Relaxed structures: Pmc21 AlInN2(010) [wurtzite (10-10)] on Pbca HfO2(010)

3 cells of AlInN2(010) on 2 of HfO2(010), with [001] along [001]; the film is strained by +2.1% and −2.9% in the plane and +0.3% along its normal. The learned potential PET-MAD placed the film on the substrate, for up to three pairs of terminations. DFT then relaxed up to 6 Å on each side of the interface, with the rest of the substrate held and the rest of the film rigid, and the same atoms of each slab alone.

The interface (24 Al, 32 Hf, 24 In, 48 N and 64 O atoms), relaxed in r2SCAN+rVV10:
192
Lattice="0 5.2138 0 -10.074 0 0 0 0 56" pbc="T T F"
O -8.017 3.417 7.076
O -2.98 3.417 7.076
O -5.501 4.408 7.079
O -0.464 4.408 7.079
Hf -6.383 2.945 8.084
Hf -1.346 2.945 8.084
Hf -8.902 4.876 8.083
Hf -3.865 4.876 8.083
O -7.588 1.197 8.891
O -2.551 1.197 8.891
O -5.07 1.41 8.892
O -0.033 1.41 8.892
O -10.036 3.901 9.505
O -7.517 3.921 9.504
O -4.999 3.901 9.505
O -2.48 3.921 9.504
Hf -6.284 0.232 10.339
Hf -1.247 0.232 10.339
Hf -8.803 2.375 10.34
Hf -3.766 2.375 10.34
O -9.44 0.657 11.282
O -4.403 0.657 11.282
O -6.922 1.951 11.284
O -1.885 1.951 11.284
O -9.419 3.249 12.098
O -4.382 3.249 12.098
O -6.901 4.573 12.098
O -1.864 4.573 12.098
Hf -6.267 2.79 13.039
Hf -1.23 2.79 13.039
Hf -8.786 5.031 13.039
Hf -3.749 5.031 13.039
O -5.049 1.242 13.953
O -0.012 1.242 13.953
O -7.568 1.365 13.953
O -2.531 1.365 13.953
O -7.543 3.849 14.422
O -2.506 3.849 14.422
O -10.062 3.972 14.422
O -5.025 3.972 14.422
Hf -6.325 0.183 15.336
Hf -1.288 0.183 15.336
Hf -8.844 2.424 15.336
Hf -3.807 2.424 15.336
O -8.218 0.645 16.27
O -3.181 0.645 16.27
O -5.699 1.962 16.27
O -0.662 1.962 16.27
O -8.218 3.252 17.089
O -3.181 3.252 17.089
O -5.699 4.569 17.089
O -0.662 4.569 17.089
Hf -6.325 2.79 18.023
Hf -1.288 2.79 18.023
Hf -8.844 5.031 18.023
Hf -3.807 5.031 18.023
O -7.543 1.242 18.937
O -2.506 1.242 18.937
O -10.062 1.365 18.937
O -5.025 1.365 18.937
O -5.049 3.849 19.406
O -0.012 3.849 19.406
O -7.568 3.972 19.406
O -2.531 3.972 19.406
Hf -6.267 0.183 20.32
Hf -1.23 0.183 20.32
Hf -8.786 2.424 20.32
Hf -3.749 2.424 20.32
O -4.344 0.622 21.22
O -1.822 1.985 21.199
O -9.411 0.65 21.263
O -6.889 1.964 21.264
O -9.418 3.278 22.058
O -4.396 3.256 22.078
O -6.895 4.577 22.109
O -1.86 4.553 22.084
Hf -6.261 2.781 23.031
Hf -1.258 2.795 22.972
Hf -8.787 5.018 23.003
Hf -3.793 5.017 23.01
O -5.121 1.196 23.733
O -2.486 1.284 23.692
O -10.035 1.368 23.882
O -7.599 1.379 23.908
O -10.071 4 24.432
O -7.559 3.847 24.485
O -2.518 3.79 24.534
O -5.004 3.937 24.567
Hf -1.339 0.292 25.016
Hf -6.316 0.27 25.107
Hf -8.889 2.424 25.481
Hf -3.774 2.802 25.988
O -2.796 1.071 26.199
O -5.255 1.443 26.332
O -7.789 0.97 26.37
O -0.26 1.296 26.351
N -9.25 3.485 27.714
N -2.757 3.51 27.784
In -9.245 0.41 28.002
N -5.899 3.681 27.98
In -2.637 0.43 28.191
In -5.971 0.583 28.182
Al -0.873 3.028 28.669
Al -7.607 3.138 28.769
Al -4.345 3.156 28.943
N -0.897 1.211 29.055
N -7.677 1.317 29.147
N -4.262 1.314 29.19
N -0.921 3.835 30.439
N -7.658 3.882 30.548
N -4.263 3.887 30.658
Al -7.658 0.519 30.803
Al -0.906 0.481 30.755
Al -4.276 0.525 30.857
N -9.338 0.958 31.633
N -5.973 0.98 31.642
N -2.567 0.956 31.633
In -9.334 3.136 31.641
In -2.553 3.13 31.669
In -5.993 3.154 31.682
In -9.324 0.515 33.731
In -5.966 0.515 33.731
In -2.608 0.515 33.731
N -9.324 3.561 33.822
N -5.966 3.561 33.822
N -2.608 3.561 33.822
Al -7.645 3.096 34.674
Al -4.287 3.096 34.674
Al -0.929 3.096 34.674
N -7.645 1.238 34.817
N -4.287 1.238 34.817
N -0.929 1.238 34.817
N -7.645 3.844 36.388
N -4.287 3.844 36.388
N -0.929 3.844 36.388
Al -7.645 0.489 36.531
Al -4.287 0.489 36.531
Al -0.929 0.489 36.531
N -9.324 0.954 37.383
N -5.966 0.954 37.383
N -2.608 0.954 37.383
In -9.324 3.122 37.474
In -5.966 3.122 37.474
In -2.608 3.122 37.474
In -9.324 0.515 39.51
In -5.966 0.515 39.51
In -2.608 0.515 39.51
N -9.324 3.561 39.6
N -5.966 3.561 39.6
N -2.608 3.561 39.6
Al -7.645 3.096 40.453
Al -4.287 3.096 40.453
Al -0.929 3.096 40.453
N -7.645 1.238 40.596
N -4.287 1.238 40.596
N -0.929 1.238 40.596
N -7.645 3.844 42.166
N -4.287 3.844 42.166
N -0.929 3.844 42.166
Al -7.645 0.489 42.309
Al -4.287 0.489 42.309
Al -0.929 0.489 42.309
N -9.324 0.954 43.162
N -5.966 0.954 43.162
N -2.608 0.954 43.162
In -9.324 3.122 43.253
In -5.966 3.122 43.253
In -2.608 3.122 43.253
In -9.325 0.525 45.287
In -5.967 0.525 45.287
In -2.609 0.525 45.287
N -9.325 3.569 45.367
N -5.966 3.569 45.367
N -2.608 3.569 45.367
Al -7.645 3.084 46.173
Al -4.287 3.084 46.173
Al -0.929 3.084 46.173
N -7.646 1.23 46.368
N -4.288 1.23 46.368
N -0.93 1.23 46.368
N -7.648 3.844 47.919
N -4.29 3.844 47.919
N -0.932 3.844 47.919
Al -7.645 0.491 48.142
Al -4.287 0.491 48.142
Al -0.929 0.491 48.142
In -9.327 2.969 48.81
In -5.969 2.969 48.81
In -2.611 2.969 48.81
N -9.324 0.921 48.919
N -5.966 0.921 48.919
N -2.608 0.921 48.919

The strained slab of Pmc21 AlInN2(010) [wurtzite (10-10)] alone (24 Al, 24 In and 48 N atoms), relaxed in r2SCAN+rVV10:
96
Lattice="0 5.2138 0 -10.074 0 0 0 0 34.56" pbc="T T F"
In -9.358 0.368 6.941
In -6 0.368 6.942
In -2.642 0.368 6.941
N -9.358 3.528 6.856
N -6 3.528 6.856
N -2.642 3.528 6.856
Al -7.679 3.099 7.616
Al -4.321 3.099 7.616
Al -0.963 3.099 7.616
N -7.68 1.239 7.846
N -4.321 1.239 7.846
N -0.963 1.239 7.846
N -7.679 3.837 9.399
N -4.321 3.837 9.399
N -0.963 3.837 9.399
Al -7.679 0.476 9.585
Al -4.321 0.476 9.585
Al -0.963 0.476 9.585
N -9.358 0.957 10.4
N -6 0.957 10.4
N -2.642 0.957 10.4
In -9.358 3.13 10.472
In -6 3.13 10.472
In -2.642 3.13 10.472
In -9.358 0.511 12.521
In -6 0.511 12.521
In -2.642 0.511 12.521
N -9.357 3.557 12.611
N -5.999 3.557 12.611
N -2.641 3.557 12.611
Al -7.679 3.092 13.464
Al -4.321 3.092 13.464
Al -0.963 3.092 13.464
N -7.679 1.234 13.607
N -4.321 1.234 13.607
N -0.963 1.234 13.607
N -7.679 3.84 15.177
N -4.321 3.84 15.177
N -0.963 3.84 15.177
Al -7.679 0.485 15.32
Al -4.321 0.485 15.32
Al -0.963 0.485 15.32
N -9.357 0.95 16.172
N -6 0.95 16.172
N -2.642 0.95 16.172
In -9.358 3.118 16.263
In -6 3.118 16.263
In -2.642 3.118 16.263
In -9.358 0.511 18.299
In -6 0.511 18.299
In -2.642 0.511 18.299
N -9.357 3.557 18.39
N -5.999 3.557 18.39
N -2.641 3.557 18.39
Al -7.679 3.092 19.242
Al -4.321 3.092 19.242
Al -0.963 3.092 19.242
N -7.679 1.234 19.386
N -4.321 1.234 19.386
N -0.963 1.234 19.386
N -7.679 3.84 20.956
N -4.321 3.84 20.956
N -0.963 3.84 20.956
Al -7.679 0.485 21.099
Al -4.321 0.485 21.099
Al -0.963 0.485 21.099
N -9.357 0.95 21.951
N -6 0.95 21.951
N -2.642 0.95 21.951
In -9.358 3.118 22.042
In -6 3.118 22.042
In -2.642 3.118 22.042
In -9.359 0.521 24.077
In -6.001 0.521 24.077
In -2.643 0.521 24.077
N -9.358 3.565 24.156
N -6 3.565 24.156
N -2.642 3.565 24.156
Al -7.679 3.08 24.962
Al -4.321 3.08 24.962
Al -0.963 3.08 24.962
N -7.68 1.226 25.157
N -4.322 1.226 25.157
N -0.964 1.226 25.157
N -7.681 3.84 26.708
N -4.323 3.84 26.708
N -0.965 3.84 26.708
Al -7.678 0.487 26.931
Al -4.32 0.487 26.931
Al -0.962 0.487 26.931
In -9.36 2.965 27.6
In -6.002 2.965 27.6
In -2.644 2.965 27.6
N -9.358 0.917 27.708
N -6 0.917 27.708
N -2.642 0.917 27.708
